Relaxed surfaces of Ti3C2As (P-3m1)

Miller indices refer to the conventional cell with roughly a = 3.2 Å, c = 8.5 Å. A slab's termination, or an adsorbate's site, needn't be the most stable one. Unless it was free, the lattice is the bulk crystal's, which may come from another functional.

A (01-12) slab (5 As, 10 C and 15 Ti atoms), relaxed in r2SCAN:
30
Lattice="3.1693 0 0 0 10.0876 0 0 0 24.438" pbc="T T F"
As 0 3.396 7.157
Ti 1.585 5.609 7.53
C 0 6.97 7.632
Ti 1.585 8.575 7.844
C 0 10.063 7.768
Ti 1.585 1.362 7.876
Ti 0 7.094 9.788
As 1.585 4.981 9.869
C 1.585 8.505 9.925
C 1.585 1.547 9.957
Ti 0 10.076 10.007
Ti 0 2.938 10.094
Ti 1.585 8.625 12.046
Ti 1.585 1.494 12.219
C 0 3.053 12.227
As 0 6.537 12.219
C 0 10.022 12.211
Ti 1.585 4.45 12.392
Ti 0 0.05 14.344
Ti 0 2.999 14.431
C 1.585 1.441 14.481
C 1.585 4.57 14.513
Ti 0 5.981 14.65
As 1.585 8.094 14.569
Ti 1.585 1.625 16.562
Ti 1.585 4.5 16.593
C 0 3.012 16.67
C 0 6.105 16.806
Ti 1.585 7.466 16.908
As 0 9.678 17.281

A (01-12) slab with As2 beyond the crystal's formula (12 As, 20 C and 30 Ti atoms), relaxed in r2SCAN:
62
Lattice="6.3386 0 0 0 10.0876 0 0 0 28.5164" pbc="T T F"
As 0 5.025 7.634
As 1.748 4.956 9.307
As 4.59 4.956 9.307
Ti 0 7.148 9.451
Ti 3.169 7.233 9.539
C 1.576 8.527 9.626
C 4.763 8.527 9.626
C 1.57 1.497 9.798
C 4.768 1.497 9.798
Ti 0 0.003 9.875
Ti 3.169 0.005 9.884
Ti 0 2.876 9.9
Ti 3.169 2.819 9.956
As 0 6.47 11.838
Ti 1.579 8.58 11.811
Ti 4.759 8.58 11.811
As 3.169 6.462 11.872
Ti 1.579 1.471 12.045
Ti 4.759 1.471 12.045
C 0 3.033 12.002
C 3.169 3.03 12.02
C 0 9.992 11.966
C 3.169 9.996 11.965
Ti 1.575 4.42 12.176
Ti 4.763 4.42 12.176
Ti 0 0.01 14.088
Ti 3.169 0.012 14.072
C 1.583 1.424 14.25
C 4.756 1.424 14.25
Ti 0 2.987 14.258
Ti 3.169 2.987 14.258
C 1.583 4.55 14.267
C 4.756 4.55 14.267
As 1.581 8.031 14.258
As 4.757 8.031 14.258
Ti 0 5.964 14.429
Ti 3.169 5.962 14.444
Ti 1.575 1.555 16.34
Ti 4.763 1.555 16.34
C 0 2.941 16.515
C 3.169 2.944 16.496
Ti 1.579 4.503 16.471
Ti 4.759 4.503 16.471
C 0 6.07 16.55
C 3.169 6.066 16.552
As 3.169 9.6 16.644
Ti 1.579 7.482 16.706
Ti 4.759 7.482 16.706
As 0 9.592 16.679
Ti 0 3.098 18.617
Ti 3.169 3.156 18.561
Ti 0 5.971 18.642
Ti 3.169 5.969 18.633
C 1.57 4.477 18.718
C 4.768 4.477 18.718
C 1.576 7.535 18.89
C 4.763 7.535 18.89
Ti 3.169 8.829 18.977
Ti 0 8.914 19.065
As 1.748 1.019 19.209
As 4.59 1.019 19.209
As 0 0.949 20.883

A (01-12) slab with As2 beyond the crystal's formula (7 As, 10 C and 15 Ti atoms), relaxed in r2SCAN:
32
Lattice="3.1693 0 0 0 10.0876 0 0 0 28.5164" pbc="T T F"
As 0 4.738 7.777
Ti 0 7.301 9.375
As 1.585 5.136 9.529
C 1.585 8.608 9.579
C 1.585 1.551 9.795
Ti 0 0.053 9.876
Ti 0 2.876 9.922
As 0 6.467 11.777
Ti 1.585 8.583 11.776
Ti 1.585 1.473 12.044
C 0 3.032 12.029
C 0 10.002 11.962
Ti 1.585 4.399 12.216
Ti 0 10.085 14.07
C 1.585 1.418 14.234
Ti 0 2.987 14.258
C 1.585 4.557 14.282
As 1.585 8.031 14.258
Ti 0 5.977 14.447
Ti 1.585 1.575 16.301
C 0 2.942 16.487
Ti 1.585 4.501 16.472
C 0 6.06 16.554
Ti 1.585 7.479 16.74
As 0 9.595 16.74
Ti 0 3.099 18.595
Ti 0 5.921 18.641
C 1.585 4.423 18.721
C 1.585 7.454 18.937
As 1.585 0.839 18.987
Ti 0 8.761 19.141
As 0 1.237 20.74
